Relaxed point defects in NiB32As32 (P-43m)

Each is one defect in a periodic cell, named by the atoms that it adds and removes. Nearby atoms may have rearranged, and its site needn't be the most stable one. Unless it was free, the lattice is the bulk crystal's, which may come from another functional.

One interstitial H atom (As32B32HNi, charge +1), loosely relaxed in r2SCAN:
66
Lattice="9.5974 0 0 0 9.5974 0 0 0 9.5974" pbc="T T T"
As 2.479 0.027 0.002
As 7.121 0.046 0.017
As 4.782 2.437 0.007
As 9.589 2.464 0.01
As 7.157 4.794 0.016
As 4.797 7.218 0.005
As 9.402 7.055 0.197
B 1.184 1.236 1.209
B 5.961 1.253 1.227
B 3.58 3.64 1.197
B 8.374 3.628 1.224
B 5.978 6.017 1.208
B 3.607 8.407 1.218
B 1.19 5.988 1.258
B 8.29 8.481 1.307
As 4.789 0.027 2.412
As 2.395 2.427 2.395
As 7.183 2.429 2.416
As 4.782 4.822 2.405
As 9.583 4.794 2.442
As 2.385 7.228 2.411
As 7.159 7.2 2.442
As 9.581 0.045 2.478
B 3.594 1.237 3.598
B 8.372 1.253 3.638
B 1.194 3.608 3.613
B 5.988 3.634 3.611
B 3.589 6.028 3.602
B 8.391 6.017 3.622
B 1.197 8.424 3.62
B 5.988 8.436 3.611
As 2.407 0.041 4.791
As 7.186 0.028 4.811
As 4.796 2.431 4.804
As 9.591 2.439 4.816
As 2.399 4.815 4.793
As 7.194 4.822 4.817
As 4.815 7.216 4.785
As 9.594 7.218 4.804
B 3.653 8.459 5.945
B 6 1.237 6.006
B 1.21 1.251 5.986
B 3.595 3.629 6.004
B 8.401 3.64 6.02
B 1.207 6.029 5.99
B 5.997 6.028 6.011
B 8.384 8.411 5.992
As 0.002 0.031 7.12
As 2.511 7.218 7.09
As 4.807 0.04 7.192
As 2.396 2.436 7.204
As 7.203 2.427 7.205
As 0.006 4.842 7.212
As 4.806 4.815 7.2
As 7.19 7.231 7.212
B 1.368 8.5 8.227
B 3.61 1.248 8.389
B 8.392 1.235 8.415
B 1.197 3.64 8.401
B 5.985 3.608 8.406
B 3.61 6.029 8.393
B 8.34 5.988 8.409
B 5.979 8.424 8.4
H 1.032 7.317 8.546
As 2.386 4.841 9.593
Ni 0.05 9.287 9.563

One interstitial H atom (As32B32HNi, charge -1), loosely relaxed in r2SCAN:
66
Lattice="9.5974 0 0 0 9.5974 0 0 0 9.5974" pbc="T T T"
As 0.032 7.153 0
As 2.444 9.565 0
As 0.069 2.528 0.063
As 7.077 9.529 0.063
B 1.228 1.177 1.218
B 3.616 3.578 1.2
B 1.231 5.974 1.214
B 6.02 5.982 1.2
B 3.624 8.366 1.213
B 8.421 8.369 1.218
B 5.953 1.166 1.263
B 8.43 3.647 1.263
As 2.423 2.374 2.408
As 7.226 2.372 2.409
As 0.029 4.808 2.434
As 4.827 4.771 2.4
As 2.423 7.176 2.407
As 7.223 7.174 2.408
As 0.024 9.574 2.443
As 4.789 9.569 2.434
B 3.609 1.176 3.613
B 8.412 1.186 3.625
B 1.218 3.581 3.605
B 6.024 3.575 3.606
B 3.623 5.973 3.605
B 8.422 5.99 3.613
B 1.226 8.37 3.625
B 6.016 8.381 3.605
As 0.031 2.378 4.806
As 4.817 2.371 4.796
As 2.424 4.77 4.804
As 7.227 4.782 4.796
As 0.018 7.17 4.804
As 4.827 7.174 4.802
As 2.428 9.579 4.802
As 7.22 9.567 4.807
B 1.237 1.165 5.981
B 6.013 1.178 5.991
B 3.615 3.574 6.006
B 8.42 3.584 5.991
B 1.221 5.983 6.001
B 6.024 5.984 6.005
B 3.616 8.377 6.001
B 8.432 8.361 5.983
As 0.056 9.542 7.101
As 2.413 2.368 7.2
As 7.171 2.426 7.153
As 0.026 4.782 7.195
As 4.798 4.802 7.192
As 2.426 7.172 7.206
As 7.231 7.183 7.2
As 4.816 9.572 7.196
B 3.616 1.181 8.401
B 1.247 3.607 8.394
B 5.977 3.62 8.37
B 3.615 5.984 8.401
B 8.417 5.98 8.402
B 1.227 8.37 8.377
B 5.994 8.352 8.394
B 7.982 1.614 8.795
Ni 9.366 0.253 9.341
H 7.319 2.28 9.521
As 4.809 2.381 9.596
As 2.436 4.789 9.595
As 7.215 4.788 9.595
As 4.81 7.163 9.595

One interstitial H atom (As32B32HNi, atomic moments summing to 0.8 μB), loosely relaxed in r2SCAN:
66
Lattice="9.5974 0 0 0 9.5974 0 0 0 9.5974" pbc="T T T"
As 4.809 2.383 0
As 2.434 4.79 0.002
As 7.214 4.789 0
As 0.027 7.139 0.003
As 4.809 7.165 0.002
As 2.46 9.57 0.003
As 0.075 2.526 0.066
As 7.075 9.524 0.065
B 1.243 1.192 1.216
B 3.616 3.582 1.203
B 1.228 5.97 1.22
B 6.016 5.982 1.203
B 3.627 8.369 1.221
B 8.405 8.356 1.215
B 5.953 1.174 1.264
B 8.423 3.645 1.264
As 2.425 2.385 2.415
As 7.219 2.379 2.415
As 0.021 4.812 2.443
As 4.821 4.777 2.401
As 2.421 7.176 2.404
As 7.213 7.173 2.414
As 0.016 9.581 2.433
As 4.786 9.577 2.443
B 3.603 1.187 3.62
B 8.408 1.19 3.619
B 1.213 3.585 3.611
B 6.015 3.583 3.606
B 3.619 5.979 3.605
B 8.411 5.995 3.621
B 1.223 8.375 3.611
B 6.013 8.385 3.611
As 0.022 2.382 4.807
As 4.813 2.382 4.8
As 2.422 4.776 4.801
As 7.217 4.785 4.8
As 0.018 7.176 4.801
As 4.822 7.176 4.801
As 2.422 9.581 4.8
As 7.216 9.576 4.807
B 1.231 1.185 5.99
B 6.007 1.183 5.989
B 3.612 3.583 6.005
B 8.416 3.591 5.989
B 1.219 5.983 6
B 6.016 5.986 6.006
B 3.615 8.379 5.999
B 8.413 8.367 5.99
As 7.166 2.432 7.147
As 0.095 9.504 7.105
As 2.418 2.378 7.202
As 0.023 4.784 7.193
As 4.798 4.799 7.194
As 2.439 7.159 7.201
As 7.22 7.18 7.202
As 4.814 9.576 7.192
B 3.621 1.185 8.396
B 1.247 3.611 8.39
B 5.98 3.618 8.377
B 3.619 5.98 8.404
B 8.412 5.977 8.396
B 1.253 8.344 8.388
B 5.988 8.352 8.389
B 8.016 1.581 8.755
Ni 9.4 0.211 9.329
H 7.367 2.232 9.504
